Relaxed structures from a DFT study of a free-standing (011) film of 8 cation layers cut from polar orthorhombic (Pca21) Hf0.5Zr0.5O2; polar axis c, Hf and Zr in alternate planes, at -3% biaxial strain, with 1 × (OH⁻ added on the positive face and H⁺ added on the negative face) per 35 Å² cell

They can include metastable forms, forms that only their symmetry keeps from distorting, and reference structures, such as a clean host or a free molecule. Many lattices were held, and may come from another functional. Learned potentials proposed many of the starting structures, and made any amorphous part.

A film (2 H, 8 Hf, 33 O and 8 Zr atoms), relaxed in r2SCAN+rVV10:
51
Lattice="5.0906 0 0 0.0176 6.9276 0 0 0 30.5" pbc="T T F"
H 3.186 5.2 6.989
O 2.728 4.838 7.747
O 1.187 0.117 9.604
O 3.697 0.062 9.551
Zr 2.429 5.385 9.598
O 1.597 3.486 10.021
Hf 2.465 1.644 10.208
O 4.164 2.631 10.178
Zr 4.943 6.922 11.207
O 3.778 5.106 11.264
Hf 0.142 3.607 11.514
O 1.268 5.451 11.619
O 0.94 1.665 11.886
O 3.228 0.877 11.976
O 3.833 3.338 13.143
Hf 2.715 5.243 13.197
O 1.267 3.677 13.451
Zr 2.355 1.857 13.556
O 4.497 6.15 13.602
O 1.864 6.813 14.136
O 3.761 1.619 15.082
Zr 4.878 3.518 15.06
Hf 0.128 0.051 15.283
O 3.086 4.551 15.299
O 1.182 1.941 15.368
O 0.619 5.081 15.979
O 3.875 6.792 16.914
Hf 2.701 1.711 16.968
O 4.362 2.979 17.147
Zr 2.378 5.212 17.117
O 1.314 0.168 17.215
O 1.786 3.319 17.735
O 3.696 5.058 18.838
Zr 4.904 6.921 18.778
O 3.237 1.316 18.94
Hf 0.095 3.442 18.929
O 1.125 5.276 19.092
O 0.736 1.599 19.589
O 3.904 3.257 20.674
Hf 2.711 5.069 20.671
O 4.033 6.774 20.76
Zr 2.423 1.564 20.966
O 1.373 3.556 21.078
O 1.529 6.593 21.326
Zr 4.945 3.28 22.465
Hf 5.006 6.814 22.51
O 3.636 5.031 22.571
O 1.04 1.628 22.747
O 3.682 1.58 22.695
O 0.819 5.058 23.501
H 1.794 5.061 23.511

A film (2 H, 8 Hf, 33 O and 8 Zr atoms), relaxed in r2SCAN+rVV10:
51
Lattice="5.0906 0 0 0.0176 6.9276 0 0 0 30.4" pbc="T T F"
H 2.41 4.24 6.98
O 2.64 4.881 7.65
O 1.165 0.13 9.514
O 3.678 0.06 9.468
Zr 2.401 5.394 9.507
O 1.586 3.473 9.928
Hf 2.451 1.637 10.133
O 4.156 2.615 10.088
Zr 4.928 6.919 11.114
O 3.772 5.098 11.17
Hf 0.131 3.6 11.419
O 1.268 5.445 11.503
O 0.928 1.659 11.804
O 3.218 0.866 11.898
O 3.821 3.333 13.049
Hf 2.707 5.241 13.1
O 1.256 3.681 13.356
Zr 2.343 1.857 13.47
O 4.494 6.133 13.512
O 1.856 6.808 14.045
O 3.753 1.614 14.99
Zr 4.867 3.517 14.965
Hf 0.12 0.046 15.192
O 3.074 4.545 15.206
O 1.172 1.94 15.276
O 0.608 5.077 15.89
O 3.865 6.788 16.822
Hf 2.692 1.707 16.876
Zr 2.368 5.206 17.024
O 1.304 0.164 17.123
O 4.351 2.978 17.054
O 1.776 3.314 17.644
O 3.685 5.055 18.747
Zr 4.894 6.916 18.686
O 3.228 1.314 18.848
Hf 0.084 3.437 18.836
O 1.114 5.271 19.001
O 0.726 1.595 19.497
O 3.893 3.254 20.583
Hf 2.7 5.065 20.579
O 4.022 6.771 20.668
Zr 2.412 1.56 20.874
O 1.363 3.552 20.988
O 1.518 6.589 21.234
Zr 4.934 3.277 22.374
Hf 4.995 6.811 22.418
O 3.625 5.028 22.479
O 3.67 1.577 22.604
O 1.028 1.625 22.655
O 0.807 5.056 23.41
H 1.782 5.058 23.42

A film (2 H, 8 Hf, 33 O and 8 Zr atoms), relaxed in r2SCAN+rVV10:
51
Lattice="5.0906 0 0 0.0176 6.9276 0 0 0 30.3" pbc="T T F"
H 3.192 5.2 6.986
O 2.736 4.834 7.744
O 3.701 0.067 9.539
O 1.192 0.125 9.592
Zr 2.434 5.393 9.59
O 1.608 3.491 10.018
Hf 2.471 1.648 10.204
O 4.177 2.62 10.182
Zr 4.931 0.004 11.194
O 3.787 5.11 11.251
Hf 0.151 3.614 11.511
O 1.276 5.462 11.61
O 0.948 1.669 11.883
O 3.23 0.868 11.972
O 3.839 3.345 13.131
Hf 2.723 5.25 13.188
O 1.271 3.687 13.443
Zr 2.366 1.865 13.55
O 4.505 6.143 13.604
O 1.875 6.814 14.143
O 3.772 1.634 15.064
Zr 4.89 3.519 15.058
Hf 0.131 0.071 15.278
O 3.086 4.525 15.298
O 1.206 1.961 15.358
O 0.595 5.086 15.997
O 3.866 6.832 16.884
Hf 2.704 1.728 16.972
Zr 2.39 5.265 17.081
O 1.302 0.203 17.178
O 4.418 2.879 17.173
O 1.848 3.347 17.768
O 3.741 5.08 18.718
Zr 4.902 0.029 18.767
Hf 0.133 3.524 18.921
O 3.166 1.183 19.021
O 1.197 5.37 19.029
O 0.655 1.639 19.615
Hf 2.688 5.167 20.548
O 3.885 3.386 20.589
O 4.369 6.375 20.799
Zr 2.421 1.809 20.93
O 1.303 3.657 20.892
O 1.804 6.792 21.353
Zr 4.955 3.435 22.424
Hf 0.127 0.05 22.472
O 3.778 1.587 22.504
O 3.126 4.648 22.617
O 1.122 1.869 22.756
H 2.349 4.817 23.184
O 0.517 5.181 23.314
